Relaxed surfaces of LiSi6N4 (Cc)

Miller indices refer to the conventional cell with roughly a = 4.9 Å, b = 44.7 Å, c = 5.3 Å, beta = 90.2°. A slab's termination, or an adsorbate's site, needn't be the most stable one. Unless it was free, the lattice is the bulk crystal's, which may come from another functional.

A (010) slab (4 Li, 16 N and 24 Si atoms), relaxed in r2SCAN:
44
Lattice="4.8621 0 0 -0.0188 5.2919 0 0 0 34.4659" pbc="T T F"
Si 1.112 4.317 6.735
Si 4.548 0.592 7.602
Si 0.159 2.766 8.291
Si 2.465 5.229 8.472
Si 1.7 1.738 9.748
Si 3.312 3.479 9.728
Si 1.049 0.898 11.874
Si 3.452 4.43 11.879
N 4.198 0.706 12.165
N 1.75 4.64 12.224
N 1.75 1.965 13.079
N 4.182 3.367 13.069
Si 3.487 1.786 13.367
Si 1.048 3.539 13.389
Li 1.473 0.844 14.943
N 3.706 1.2 14.922
N 1.255 4.11 14.949
Li 3.893 4.463 14.957
Si 4.033 1.786 16.456
Si 1.596 3.505 16.469
N 0.915 1.909 16.757
N 3.34 3.376 16.771
N 3.349 0.73 17.695
N 0.905 4.554 17.709
Si 1.605 0.859 17.997
Si 4.024 4.432 18.01
N 1.265 1.464 19.517
Li 3.902 1.817 19.509
Li 1.463 3.49 19.523
N 3.697 3.846 19.544
Si 1.058 0.893 21.077
Si 3.477 4.432 21.099
N 4.191 0.721 21.397
N 1.74 4.611 21.387
N 1.759 1.994 22.242
N 4.189 3.351 22.301
Si 3.462 1.784 22.587
Si 1.039 3.544 22.591
Si 3.322 0.833 24.738
Si 1.691 4.384 24.718
Si 2.475 2.583 25.994
Si 0.168 0.12 26.175
Si 4.539 3.238 26.864
Si 1.121 1.671 27.731
